Relaxed point defects in YVO4 (I41/amd)

Each is one defect in a periodic cell, named by the atoms that it adds and removes. Nearby atoms may have rearranged, and its site needn't be the most stable one. Unless it was free, the lattice is the bulk crystal's, which may come from another functional.

One Y vacancy (O32V8Y7, charge -2, atomic moments summing to 0.8 μB), loosely relaxed in r2SCAN:
47
Lattice="0 7.1289 -6.2842 7.1289 0 -6.2842 -7.1289 0 -6.2842" pbc="T T T"
O -1.322 5.348 -16.048
O 1.322 5.343 -16.047
V 0 5.347 -14.938
O -3.522 6.682 -14.464
O 3.521 6.683 -14.463
O -0.004 3.936 -13.998
O 0.004 6.762 -14.003
V -3.568 5.346 -13.358
V 3.569 5.347 -13.358
Y 0 1.788 -13.32
O -4.914 5.35 -12.28
O 4.915 5.348 -12.279
O -2.326 5.342 -12.25
O 2.328 5.347 -12.249
O 0.003 0.431 -11.286
O -0.004 3.02 -11.318
O -3.58 3.098 -10.692
O 3.579 3.098 -10.692
V 0 1.779 -10.21
Y -3.559 5.346 -10.246
Y 3.559 5.346 -10.246
O -1.413 5.346 -9.565
O 1.412 5.352 -9.566
O -1.335 1.823 -9.104
O 1.334 1.824 -9.101
Y -3.564 1.782 -8.642
Y 3.565 1.782 -8.642
V 0 5.348 -8.628
O -3.601 4.011 -8.179
O 3.604 4.01 -8.179
O 0.002 4.025 -7.519
O -0.002 6.671 -7.52
Y 0 1.779 -7.036
O -4.879 1.768 -6.591
O -2.249 1.796 -6.591
O 2.25 1.798 -6.592
O 4.879 1.765 -6.592
V -3.564 1.782 -5.499
V 3.564 1.782 -5.499
Y 0.001 5.347 -5.5
O 0.005 0.545 -5.034
O -0.001 3.134 -5.004
O -3.579 0.466 -4.407
O 3.579 0.467 -4.406
V 0.002 1.787 -3.927
O -1.333 1.744 -2.819
O 1.336 1.744 -2.819

One V vacancy (O32V7Y8, charge -5), loosely relaxed in r2SCAN:
47
Lattice="0 7.1289 -6.2842 7.1289 0 -6.2842 -7.1289 0 -6.2842" pbc="T T T"
O -1.365 5.366 -16.044
O 1.363 5.369 -16.044
V -0.001 5.371 -14.994
O -3.622 6.653 -14.443
O 3.621 6.653 -14.444
O 0.002 4.005 -14.03
O -0.006 6.606 -13.81
V -3.564 5.348 -13.353
V 3.565 5.348 -13.353
Y 0 1.782 -12.954
O -4.87 5.293 -12.263
O 4.869 5.29 -12.263
O -2.259 5.403 -12.262
O 2.26 5.406 -12.263
Y 0.001 5.27 -11.824
O 0.001 0.279 -11.52
O 0.002 3.286 -11.521
O -3.548 3.148 -10.662
O 3.547 3.148 -10.664
Y -3.565 5.347 -10.21
Y 3.564 5.347 -10.211
O -1.364 5.322 -9.76
O 1.363 5.326 -9.759
O -1.504 1.786 -8.905
O 1.503 1.782 -8.904
V -0.001 5.322 -8.709
Y -3.487 1.782 -8.597
Y 3.486 1.784 -8.597
O -3.62 4.042 -8.158
O 3.622 4.042 -8.158
O -0.005 6.688 -7.746
Y -0.001 1.783 -7.471
O 0.005 4.088 -7.524
O -4.823 1.788 -6.612
O 4.822 1.778 -6.611
O -2.224 1.778 -6.393
O 2.222 1.785 -6.391
Y -0.001 5.425 -5.541
V -3.588 1.782 -5.427
V 3.587 1.783 -5.426
O 0.001 0.421 -4.967
O -0.001 3.144 -4.968
O -3.585 0.419 -4.377
O 3.581 0.418 -4.378
V -0.001 1.783 -3.925
O -1.361 1.783 -2.882
O 1.36 1.782 -2.882

One interstitial Y atom (O32V8Y9, charge +2, atomic moments summing to 0.9 μB), loosely relaxed in r2SCAN:
49
Lattice="0 7.1289 -6.2842 7.1289 0 -6.2842 -7.1289 0 -6.2842" pbc="T T T"
O -1.42 5.522 -16.099
O 1.22 5.734 -16.039
V -0.142 5.583 -14.972
O 3.608 6.671 -14.444
O -3.745 6.58 -14.324
O 0.131 4.081 -14.174
O -0.198 6.76 -13.773
Y -0.011 1.825 -13.381
V 3.47 5.306 -13.42
V -3.663 5.239 -13.27
O 4.796 5.188 -12.36
O -2.26 5.331 -12.288
O 2.194 5.42 -12.308
O -4.898 5.102 -12.027
Y 0.003 5.365 -11.807
O -0.009 3.152 -11.383
O -0.04 0.553 -11.336
O -3.484 3.053 -10.662
O 3.483 3.158 -10.678
V -0.017 1.863 -10.234
Y 3.51 5.327 -10.21
Y -3.3 5.628 -10.233
Y -5.488 3.594 -9.982
O -1.244 5.336 -9.755
O 1.334 5.384 -9.764
O 1.276 1.831 -9.108
O -1.316 1.855 -9.112
O 5.675 1.759 -8.99
Y -3.475 1.59 -8.559
Y 3.487 1.793 -8.609
V 0.06 5.381 -8.641
O -3.842 4.04 -8.342
O 3.542 3.988 -8.128
O 0.005 6.705 -7.552
O 0.071 4.093 -7.523
Y -0.016 1.867 -7.043
O 4.887 1.724 -6.576
O -4.889 1.837 -6.624
O -2.27 1.875 -6.591
O 2.236 1.757 -6.485
Y -0.169 5.492 -5.59
V 3.616 1.693 -5.474
V -3.601 1.878 -5.507
O -0.145 0.404 -5.131
O -0.072 3.146 -4.947
O -3.576 0.565 -4.398
O 3.635 0.405 -4.347
V -0.264 1.599 -3.922
O 1.268 1.663 -2.859

One interstitial V atom (O32V9Y8, charge +5), loosely relaxed in r2SCAN:
49
Lattice="0 7.1289 -6.2842 7.1289 0 -6.2842 -7.1289 0 -6.2842" pbc="T T T"
O 1.447 5.906 -16.097
O -1.237 5.349 -16.044
V 0.032 5.454 -14.934
O 3.639 6.634 -14.467
O -3.407 6.712 -14.439
O 0.128 4.109 -13.926
O -0.166 6.716 -13.845
Y -0.067 1.817 -13.453
V -3.599 5.445 -13.354
V 3.467 5.352 -13.351
O 2.171 5.449 -12.268
O -2.329 5.343 -12.245
O 4.752 5.271 -12.216
O -5.015 5.895 -12.189
Y -0.007 5.419 -11.792
O 0 0.416 -11.353
O -0.107 3.137 -11.376
V 1.786 0.061 -11.009
O -3.679 3.094 -10.721
O 3.686 3.13 -10.624
V -0.117 1.886 -10.275
Y 3.568 5.415 -10.21
Y -3.292 5.154 -10.055
O -1.193 5.284 -9.786
O 1.391 5.454 -9.733
O 1.444 1.533 -9.584
O -1.269 1.947 -9.071
Y -3.575 1.793 -8.739
V 0.095 5.362 -8.652
Y 3.638 1.808 -8.546
O -3.701 3.988 -8.133
O 3.437 4.102 -8.08
O 0.132 3.998 -7.586
O -0.074 6.644 -7.534
Y 0.022 1.8 -6.983
O 2.252 1.714 -6.699
O 4.882 1.825 -6.582
O -2.284 1.937 -6.643
O -5.004 1.522 -6.12
Y -0.278 5.16 -5.662
V 3.525 1.775 -5.538
V -3.435 1.879 -5.439
O -0.042 0.504 -5.024
O 0.121 3.102 -5.004
O -3.557 0.41 -4.361
O 3.622 0.499 -4.409
V 0.05 1.784 -3.901
O -1.308 1.831 -2.857
O 1.319 1.722 -2.734

One interstitial V atom (O32V9Y8, charge +4, atomic moments summing to 0.9 μB), loosely relaxed in r2SCAN:
49
Lattice="0 7.1289 -6.2842 7.1289 0 -6.2842 -7.1289 0 -6.2842" pbc="T T T"
O 1.388 5.812 -16.134
O -1.266 5.325 -16.036
V 0.038 5.449 -14.955
O 3.628 6.643 -14.466
O -3.414 6.712 -14.439
O 0.159 4.102 -13.935
O -0.145 6.715 -13.85
Y -0.059 1.824 -13.443
V 3.492 5.354 -13.351
V -3.596 5.444 -13.337
O -2.299 5.323 -12.252
O 2.195 5.439 -12.261
O 4.788 5.282 -12.227
O -4.954 5.821 -12.16
Y -0.005 5.415 -11.803
O -0.096 3.149 -11.377
O -0.043 0.459 -11.348
V 1.783 0.122 -11.017
O -3.668 3.085 -10.712
O 3.666 3.143 -10.625
V -0.122 1.897 -10.266
Y 3.57 5.411 -10.199
Y -3.351 5.176 -10.092
O -1.223 5.289 -9.773
O 1.371 5.444 -9.733
O 1.424 1.543 -9.545
O -1.287 1.95 -9.068
Y -3.575 1.788 -8.722
Y 3.626 1.816 -8.56
V 0.072 5.361 -8.646
O -3.685 3.995 -8.139
O 3.411 4.097 -8.07
O 0.121 4.002 -7.574
O -0.065 6.65 -7.531
Y 0.017 1.791 -6.997
O 2.248 1.714 -6.687
O 4.877 1.832 -6.589
O -2.271 1.938 -6.647
O -4.981 1.534 -6.179
Y -0.214 5.179 -5.616
V 3.528 1.774 -5.535
V -3.435 1.889 -5.448
O -0.049 0.496 -5.023
O 0.108 3.086 -5.01
O -3.518 0.448 -4.364
O 3.621 0.494 -4.41
V 0.042 1.777 -3.899
O -1.309 1.835 -2.847
O 1.321 1.715 -2.747

O in place of one Y atom (O33V8Y7, charge +1, atomic moments summing to 1.7 μB), loosely relaxed in r2SCAN:
48
Lattice="0 7.1289 -6.2842 7.1289 0 -6.2842 -7.1289 0 -6.2842" pbc="T T T"
V 0.053 5.211 -14.994
O -3.455 6.701 -14.48
O 3.601 6.711 -14.487
O 0.024 3.871 -13.985
O -0.051 6.665 -14.04
V -3.328 5.446 -13.376
Y -0.041 1.712 -13.278
V 3.626 5.394 -13.347
O -4.654 5.386 -12.329
O 2.366 5.421 -12.264
O 4.972 5.361 -12.268
O -2.03 5.757 -12.018
O -0.651 5.996 -11.784
O -0.02 0.373 -11.302
O -0.072 2.977 -11.309
O -3.583 3.167 -10.708
O 3.523 3.131 -10.648
Y 3.629 5.383 -10.295
V -0.048 1.719 -10.224
Y -3.561 5.399 -10.132
O -5.776 5.236 -9.834
O 5.871 5.213 -9.791
O 1.472 5.323 -9.587
O -1.322 5.38 -9.533
O -1.367 1.746 -9.084
O 1.274 1.771 -9.1
Y -3.593 1.865 -8.655
Y 3.479 1.808 -8.632
V 0.131 5.289 -8.58
O -3.558 4.07 -8.187
O 3.818 4.093 -8.087
O 0.115 3.991 -7.452
O 0.124 6.6 -7.498
Y -0.056 1.777 -7.157
O -4.918 1.815 -6.641
O -2.301 1.846 -6.59
O 2.176 1.792 -6.58
O 4.823 1.791 -6.608
V -3.627 1.84 -5.502
V 3.519 1.823 -5.501
Y 0.071 5.275 -5.501
O -0.424 0.248 -5.27
O -0.038 2.871 -4.96
O -3.628 0.515 -4.413
O 3.556 0.52 -4.395
V -0.101 1.545 -3.912
O 1.251 1.522 -2.917
O -1.357 1.675 -2.809

O in place of one Y atom (O33V8Y7, charge -1), loosely relaxed in r2SCAN:
48
Lattice="0 7.1289 -6.2842 7.1289 0 -6.2842 -7.1289 0 -6.2842" pbc="T T T"
O 1.3 5.484 -16.009
V -0.026 5.216 -14.978
O -3.561 6.694 -14.538
O 3.548 6.701 -14.466
O 0.124 3.751 -14.244
O -0.411 6.503 -13.659
V -3.566 5.411 -13.446
V 3.568 5.37 -13.36
Y 0.016 1.685 -13.327
O -0.759 5.61 -12.544
O 4.896 5.34 -12.262
O -4.792 5.376 -12.274
O 2.287 5.399 -12.301
O -2.177 5.681 -12.294
O -0.036 0.377 -11.29
O 0.028 2.961 -11.304
O 3.533 3.109 -10.665
O -3.528 3.171 -10.714
Y 3.501 5.375 -10.323
V 0.001 1.715 -10.201
Y -3.506 5.391 -10.139
O 5.792 5.244 -9.767
O -1.387 5.315 -9.609
O 1.453 5.28 -9.543
O -1.32 1.734 -9.073
O 1.313 1.665 -9.054
Y -3.555 1.847 -8.655
Y 3.576 1.773 -8.656
V 0.016 5.307 -8.672
O -3.635 4.046 -8.189
O 3.687 4.048 -8.135
O 0.007 4.002 -7.517
O 0.028 6.616 -7.525
Y 0.01 1.824 -7.005
O -4.867 1.755 -6.601
O -2.249 1.835 -6.58
O 2.274 1.843 -6.605
O 4.896 1.815 -6.617
Y 0.003 5.33 -5.559
V -3.569 1.803 -5.493
V 3.591 1.837 -5.514
O 0.038 0.598 -5.055
O 0.068 3.164 -4.983
O -3.574 0.473 -4.414
O 3.614 0.513 -4.436
V 0.035 1.798 -3.906
O 1.38 1.644 -2.836
O -1.325 1.694 -2.837

O in place of one Y atom (O33V8Y7, charge -3), loosely relaxed in r2SCAN:
48
Lattice="0 7.1289 -6.2842 7.1289 0 -6.2842 -7.1289 0 -6.2842" pbc="T T T"
O -1.339 5.324 -16.042
V -0.038 5.301 -14.905
O -3.558 6.663 -14.424
O 3.481 6.664 -14.433
O 0.709 6.877 -14.165
O 0.002 3.849 -14.094
O -0.659 6.54 -13.636
Y -0.003 1.734 -13.316
V -3.593 5.313 -13.33
V 3.55 5.323 -13.329
O -4.943 5.289 -12.264
O -2.379 5.309 -12.194
O 2.315 5.296 -12.212
O 4.891 5.348 -12.25
O -0.091 2.993 -11.345
O 0.071 0.414 -11.245
O -3.549 3.065 -10.653
O 3.615 3.084 -10.669
V 0.022 1.788 -10.201
Y -3.585 5.319 -10.197
Y 3.498 5.324 -10.2
O -5.843 5.241 -9.79
O -1.454 5.322 -9.505
O 1.388 5.291 -9.518
O 1.383 1.99 -9.161
O -1.303 1.758 -9.068
Y -3.551 1.754 -8.614
Y 3.571 1.76 -8.62
V -0.031 5.309 -8.605
O -3.626 3.975 -8.135
O 3.639 3.979 -8.147
O -0.046 3.984 -7.474
O -0.008 6.638 -7.476
Y -0.016 1.751 -7.016
O 4.875 1.713 -6.57
O -4.887 1.769 -6.561
O -2.263 1.782 -6.562
O 2.254 1.831 -6.568
V -3.573 1.767 -5.468
V 3.563 1.762 -5.475
Y -0.015 5.313 -5.469
O 0.055 0.514 -4.999
O -0.032 3.09 -4.991
O -3.603 0.446 -4.382
O 3.56 0.441 -4.387
V 0.012 1.755 -3.899
O -1.337 1.662 -2.805
O 1.356 1.704 -2.802

O in place of one Y atom (O33V8Y7, charge -5), loosely relaxed in r2SCAN:
48
Lattice="0 7.1289 -6.2842 7.1289 0 -6.2842 -7.1289 0 -6.2842" pbc="T T T"
O -1.293 5.492 -16.027
V -0.005 5.588 -14.812
O -3.524 6.625 -14.386
O 3.615 6.598 -14.371
O 0.111 4.016 -14.085
O -0.804 6.467 -13.568
Y -0.05 1.862 -13.314
V -3.536 5.248 -13.308
V 3.603 5.26 -13.286
O -4.944 5.254 -12.354
O 2.339 5.308 -12.195
O 4.918 5.277 -12.187
O -2.419 5.161 -12.075
O 0.178 0.456 -11.337
O -0.275 2.934 -11.345
O 3.721 3.074 -10.72
O -3.612 3.009 -10.635
V 0.081 1.762 -10.175
Y -3.628 5.272 -10.15
Y 3.552 5.283 -10.144
O -5.786 5.214 -9.839
O -1.439 5.263 -9.459
O 1.433 5.356 -9.454
O 1.459 2.467 -9.417
O -1.309 1.745 -9.082
O 0.964 0.216 -8.61
Y 3.363 1.648 -8.63
Y -3.558 1.704 -8.611
V -0.013 5.289 -8.544
O -3.597 3.914 -8.096
O 3.677 3.915 -8.138
O -0.054 6.661 -7.471
O -0.029 3.969 -7.425
Y -0.05 1.401 -7.078
O -2.295 1.69 -6.582
O 4.808 1.677 -6.557
O -4.901 1.81 -6.557
O 2.189 1.753 -6.554
V -3.582 1.743 -5.473
V 3.513 1.712 -5.464
Y 0.032 5.324 -5.391
O -0.016 0.491 -4.932
O -0.095 3.092 -4.912
O -3.648 0.419 -4.371
O 3.535 0.394 -4.368
V -0.055 1.766 -3.854
O -1.414 1.703 -2.761
O 1.32 1.707 -2.781

O in place of one Y atom (O33V8Y7, charge -2, atomic moments summing to 0.9 μB), loosely relaxed in r2SCAN:
48
Lattice="0 7.1289 -6.2842 7.1289 0 -6.2842 -7.1289 0 -6.2842" pbc="T T T"
O -1.319 5.28 -16.036
O 1.306 5.262 -16.04
V -0.006 5.22 -14.947
O -3.483 6.659 -14.433
O 3.467 6.656 -14.441
O 0.001 3.844 -14.059
O 0.652 6.725 -13.854
O -0.712 6.649 -13.751
Y -0.008 1.711 -13.307
V -3.576 5.312 -13.344
V 3.554 5.313 -13.345
O -2.32 5.287 -12.251
O 2.295 5.286 -12.256
O -4.905 5.329 -12.24
O 4.884 5.327 -12.24
O -0.023 3.002 -11.302
O 0.004 0.409 -11.235
O -3.551 3.068 -10.659
O 3.541 3.07 -10.657
V -0.005 1.775 -10.18
Y -3.517 5.319 -10.216
Y 3.498 5.32 -10.217
O -1.413 5.347 -9.558
O 1.395 5.356 -9.559
O -1.327 1.773 -9.052
O 1.327 1.811 -9.07
Y -3.573 1.755 -8.618
Y 3.563 1.755 -8.615
V -0.009 5.35 -8.64
O -3.616 3.978 -8.163
O 3.6 3.98 -8.164
O -0.004 4.031 -7.494
O -0.013 6.654 -7.484
Y -0.008 1.884 -6.996
O -4.892 1.731 -6.573
O 4.877 1.723 -6.572
O -2.263 1.83 -6.557
O 2.247 1.825 -6.558
V -3.581 1.764 -5.474
V 3.566 1.76 -5.475
Y -0.009 5.333 -5.513
O 0.002 0.536 -5.036
O -0.011 3.116 -4.978
O -3.575 0.44 -4.391
O 3.563 0.438 -4.389
V -0.004 1.752 -3.902
O -1.345 1.686 -2.809
O 1.334 1.69 -2.807

O in place of one Y atom (O33V8Y7, charge -4, atomic moments summing to 0.9 μB), loosely relaxed in r2SCAN:
48
Lattice="0 7.1289 -6.2842 7.1289 0 -6.2842 -7.1289 0 -6.2842" pbc="T T T"
O -1.329 5.355 -16.052
V -0.043 5.425 -14.861
O -3.57 6.662 -14.403
O 3.554 6.653 -14.411
O 0.027 3.929 -14.048
O -0.781 6.495 -13.632
Y -0.017 1.789 -13.306
V -3.56 5.306 -13.309
V 3.571 5.314 -13.313
O -4.938 5.269 -12.296
O 2.32 5.34 -12.208
O 4.9 5.32 -12.229
O -2.396 5.286 -12.119
O 0.123 0.416 -11.288
O -0.169 2.947 -11.329
O -3.579 3.048 -10.65
O 3.671 3.091 -10.68
V 0.053 1.752 -10.175
Y -3.623 5.304 -10.168
Y 3.519 5.316 -10.172
O -5.829 5.176 -9.813
O -1.456 5.279 -9.469
O 1.403 5.289 -9.484
O 1.447 2.217 -9.273
O -1.313 1.776 -9.074
Y -3.544 1.745 -8.606
Y 3.535 1.747 -8.615
V -0.027 5.274 -8.567
O 0.779 0.021 -8.434
O -3.628 3.959 -8.111
O 3.681 3.97 -8.127
O -0.024 6.63 -7.471
O -0.044 3.946 -7.446
Y -0.036 1.579 -7.035
O -2.276 1.745 -6.558
O 4.851 1.707 -6.563
O 2.232 1.784 -6.566
O -4.892 1.8 -6.549
V 3.543 1.744 -5.469
V -3.578 1.765 -5.459
Y 0.005 5.293 -5.428
O 0.041 0.477 -4.958
O -0.05 3.052 -4.974
O -3.627 0.445 -4.366
O 3.557 0.429 -4.373
V -0.001 1.742 -3.877
O -1.355 1.676 -2.783
O 1.353 1.707 -2.787

O in place of one V atom (O33V7Y8, charge +1), loosely relaxed in r2SCAN:
48
Lattice="0 7.1289 -6.2842 7.1289 0 -6.2842 -7.1289 0 -6.2842" pbc="T T T"
O -1.336 5.288 -16
O 1.289 5.379 -15.998
V -0.03 5.33 -14.886
O -3.595 6.66 -14.486
O 3.609 6.668 -14.477
O -0.095 6.65 -13.813
O 0.004 4.027 -13.739
V -3.575 5.335 -13.38
V 3.555 5.348 -13.379
Y -0.032 1.78 -13.348
O -4.903 5.299 -12.28
O 4.86 5.329 -12.261
O -2.27 5.358 -12.263
O 2.228 5.376 -12.278
Y -0.022 5.328 -11.729
O -0.244 0.643 -11.27
O -0.296 2.92 -11.263
O -3.519 3.081 -10.76
O 3.526 3.08 -10.764
O -0.09 1.795 -10.351
Y -3.588 5.345 -10.233
Y 3.542 5.334 -10.229
O 1.288 5.293 -9.717
O -1.338 5.404 -9.716
O -1.07 1.773 -9.323
Y 3.801 1.773 -8.85
Y -3.541 1.778 -8.749
V -0.032 5.356 -8.603
O -3.586 4.024 -8.201
O 3.62 4.015 -8.191
O 1.812 1.794 -7.944
O -0.106 4.035 -7.533
O 0.004 6.659 -7.457
Y -0.195 1.777 -7.051
O -2.367 1.772 -6.761
O 4.79 1.773 -6.707
O -4.963 1.786 -6.644
O 2.026 1.726 -6.512
V -3.644 1.776 -5.597
V 3.572 1.771 -5.552
Y -0.022 5.36 -5.444
O -0.052 0.452 -5.035
O -0.038 3.105 -5.043
O -3.61 0.471 -4.481
O 3.622 0.47 -4.469
V 0.08 1.78 -3.97
O 1.424 1.776 -2.927
O -1.176 1.787 -2.805

O in place of one V atom (O33V7Y8, charge -1), loosely relaxed in r2SCAN:
48
Lattice="0 7.1289 -6.2842 7.1289 0 -6.2842 -7.1289 0 -6.2842" pbc="T T T"
O 1.307 5.484 -16.057
O -1.342 5.356 -16.031
V -0.01 5.416 -14.942
O 3.573 6.632 -14.454
O -3.585 6.653 -14.454
O 0.073 4.046 -13.963
O -0.084 6.651 -13.763
V -3.584 5.334 -13.357
V 3.551 5.327 -13.355
Y -0.003 1.873 -13.281
O -4.906 5.312 -12.259
O 4.87 5.328 -12.258
O -2.279 5.357 -12.258
O 2.241 5.365 -12.252
Y -0.019 5.321 -11.749
O -0.138 3.214 -11.57
O -0.275 0.599 -11.172
O -3.425 3.09 -10.651
O 3.603 3.09 -10.74
O -0.18 1.601 -10.212
Y -3.57 5.341 -10.214
Y 3.544 5.327 -10.214
O -1.335 5.434 -9.692
O 1.308 5.383 -9.686
O -1.18 1.493 -9.259
O 1.429 1.644 -8.854
Y -3.564 1.755 -8.678
Y 3.539 1.763 -8.675
V -0.017 5.403 -8.596
O -3.598 4.005 -8.167
O 3.583 4.023 -8.176
O -0.064 4.059 -7.546
O 0.008 6.686 -7.43
Y 0.09 1.78 -7.14
O 4.867 1.698 -6.664
O -2.224 1.789 -6.713
O -4.85 1.721 -6.594
O 2.264 1.858 -6.463
V -3.507 1.765 -5.546
V 3.634 1.774 -5.483
Y -0.027 5.349 -5.463
O 0.021 0.495 -5.005
O 0.019 3.147 -5.026
O -3.477 0.448 -4.45
O 3.57 0.441 -4.395
V 0.036 1.818 -3.927
O -1.289 1.801 -2.851
O 1.365 1.803 -2.83

O in place of one V atom (O33V7Y8, charge -3), loosely relaxed in r2SCAN:
48
Lattice="0 7.1289 -6.2842 7.1289 0 -6.2842 -7.1289 0 -6.2842" pbc="T T T"
O -1.363 5.434 -16.06
O 1.332 5.514 -16.073
V -0.013 5.431 -14.988
O -3.602 6.634 -14.416
O 3.592 6.633 -14.449
O -0.009 3.969 -14.215
O -0.008 6.575 -13.701
V -3.575 5.316 -13.338
V 3.559 5.333 -13.343
Y 0.049 1.917 -13.174
O 4.883 5.307 -12.268
O -4.893 5.302 -12.243
O -2.264 5.32 -12.241
O 2.272 5.416 -12.234
O 0.216 3.336 -11.702
Y 0.007 5.333 -11.724
O -0.36 0.52 -11.246
O 3.615 3.107 -10.738
O -3.416 3.105 -10.596
O -1.1 1.544 -10.486
Y -3.567 5.339 -10.195
Y 3.553 5.33 -10.206
O -1.329 5.42 -9.686
O 1.336 5.392 -9.666
O -1.367 1.24 -9.09
O -5.757 1.8 -9.079
O 1.485 1.72 -8.863
Y -3.549 1.734 -8.624
Y 3.502 1.772 -8.634
V 0.001 5.391 -8.591
O 3.591 4.03 -8.178
O -3.621 4.004 -8.144
O -0.053 4.059 -7.539
O 0.052 6.686 -7.464
Y 0.172 1.735 -7.296
O 4.894 1.763 -6.681
O -4.785 1.658 -6.586
O -2.181 1.799 -6.648
O 2.323 1.868 -6.368
V -3.468 1.755 -5.508
Y -0.032 5.451 -5.463
V 3.718 1.777 -5.426
O 0.094 0.56 -5.023
O 0.044 3.244 -4.959
O -3.437 0.42 -4.432
O 3.536 0.418 -4.373
V 0.059 1.868 -3.925
O -1.303 1.774 -2.916

O in place of one V atom (O33V7Y8, charge -5), loosely relaxed in r2SCAN:
48
Lattice="0 7.1289 -6.2842 7.1289 0 -6.2842 -7.1289 0 -6.2842" pbc="T T T"
O 1.366 5.312 -16.009
V -0.019 5.384 -14.996
O -3.589 6.66 -14.457
O 3.582 6.655 -14.465
O -0.07 4.045 -13.985
O -0.065 6.672 -13.862
V -3.551 5.343 -13.374
V 3.565 5.36 -13.359
Y 0.109 1.785 -12.853
O -4.856 5.27 -12.287
O 2.239 5.326 -12.3
O 4.877 5.349 -12.269
O -2.252 5.374 -12.274
Y -0.003 5.29 -11.829
O 0.284 0.244 -11.495
O 0.113 3.32 -11.473
O 3.656 3.128 -10.709
O -3.568 3.149 -10.643
Y -3.566 5.327 -10.218
Y 3.561 5.334 -10.231
O -1.848 1.264 -9.902
O 5.783 5.341 -9.806
O -1.349 5.402 -9.789
O 1.363 5.335 -9.729
O -5.764 1.839 -9.075
O -1.38 2.337 -8.995
O 1.54 1.74 -8.86
V -0.011 5.331 -8.704
Y -3.491 1.802 -8.628
Y 3.545 1.784 -8.575
O 3.648 4.046 -8.194
O -3.576 4.045 -8.148
O -0.021 6.69 -7.722
O -0.014 4.085 -7.523
Y 0.196 1.817 -7.308
O 4.946 1.685 -6.599
O -4.721 1.785 -6.589
O -2.128 1.697 -6.526
O 2.391 1.932 -6.425
V -3.449 1.756 -5.46
Y 0.017 5.422 -5.544
V 3.727 1.741 -5.371
O 0.166 0.464 -5.029
O 0.097 3.125 -5.017
O 3.274 0.311 -4.527
O -3.514 0.403 -4.414
V 0.079 1.791 -3.936
O -1.356 1.759 -3.027

O in place of one V atom (O33V7Y8, charge -2, atomic moments summing to 0.9 μB), loosely relaxed in r2SCAN:
48
Lattice="0 7.1289 -6.2842 7.1289 0 -6.2842 -7.1289 0 -6.2842" pbc="T T T"
O 1.333 5.466 -16.066
O -1.334 5.398 -16.036
V 0.012 5.43 -14.958
O -3.589 6.648 -14.432
O 3.564 6.635 -14.449
O 0.058 4.027 -14.044
O 0.002 6.622 -13.728
Y 0.019 1.883 -13.258
V -3.57 5.33 -13.344
V 3.562 5.335 -13.344
O -4.892 5.304 -12.25
O 4.884 5.346 -12.256
O -2.26 5.347 -12.247
O 2.262 5.365 -12.235
Y 0.002 5.319 -11.751
O 0.022 3.245 -11.612
O -0.232 0.554 -11.165
O 3.637 3.105 -10.745
O -3.395 3.097 -10.609
O -1.044 1.522 -10.528
Y -3.555 5.344 -10.202
Y 3.56 5.326 -10.202
O -1.323 5.429 -9.693
O 1.333 5.386 -9.676
O -1.291 1.302 -9.164
O 1.458 1.773 -8.861
Y 3.481 1.774 -8.653
Y -3.566 1.752 -8.633
V 0 5.406 -8.598
O 3.606 4.033 -8.17
O -3.585 4.01 -8.146
O -0.061 4.075 -7.542
O 0.04 6.692 -7.445
Y 0.177 1.773 -7.257
O 4.88 1.712 -6.673
O -2.199 1.785 -6.686
O -4.819 1.711 -6.591
O 2.285 1.871 -6.367
V -3.48 1.764 -5.53
Y -0.023 5.375 -5.469
V 3.682 1.775 -5.444
O 0.056 0.508 -4.997
O 0.024 3.184 -5.014
O -3.459 0.436 -4.445
O 3.562 0.427 -4.375
V 0.048 1.839 -3.935
O -1.278 1.8 -2.871
O 1.37 1.815 -2.817

O in place of one V atom (O33V7Y8, charge -4, atomic moments summing to 0.9 μB), loosely relaxed in r2SCAN:
48
Lattice="0 7.1289 -6.2842 7.1289 0 -6.2842 -7.1289 0 -6.2842" pbc="T T T"
O 1.396 5.375 -16.067
O -1.32 5.344 -16.005
V 0.063 5.347 -14.974
O -3.603 6.663 -14.474
O 3.622 6.654 -14.472
O 0.104 3.986 -14.002
O 0.095 6.583 -13.787
V 3.592 5.342 -13.38
V -3.537 5.355 -13.381
Y -0.027 1.78 -12.954
O -4.828 5.33 -12.271
O 4.909 5.292 -12.299
O -2.22 5.399 -12.299
O 2.3 5.373 -12.271
Y 0.037 5.274 -11.799
O -0.125 0.301 -11.474
O -0.108 3.265 -11.481
O -3.562 3.136 -10.704
O 3.646 3.124 -10.742
Y 3.612 5.342 -10.239
Y -3.516 5.354 -10.238
O 1.395 5.317 -9.777
O -1.315 5.35 -9.718
O -1.384 1.092 -9.132
O -1.382 2.478 -9.113
O 1.506 1.767 -8.973
Y -3.563 1.783 -8.674
Y 3.516 1.784 -8.671
V 0.065 5.332 -8.68
O -3.606 4.032 -8.186
O 3.618 4.044 -8.189
O 0.108 6.688 -7.697
O 0.104 4.091 -7.501
Y 0.132 1.768 -7.446
O 4.797 1.784 -6.656
O -4.812 1.784 -6.627
O -2.21 1.781 -6.634
O 2.194 1.8 -6.451
V -3.502 1.782 -5.531
V 3.561 1.786 -5.486
Y 0.036 5.422 -5.52
O -0.013 0.443 -4.999
O -0.017 3.142 -4.964
O -3.484 0.44 -4.459
O 3.556 0.43 -4.428
V 0.021 1.781 -3.929
O 1.411 1.77 -2.912
O -1.302 1.767 -2.844
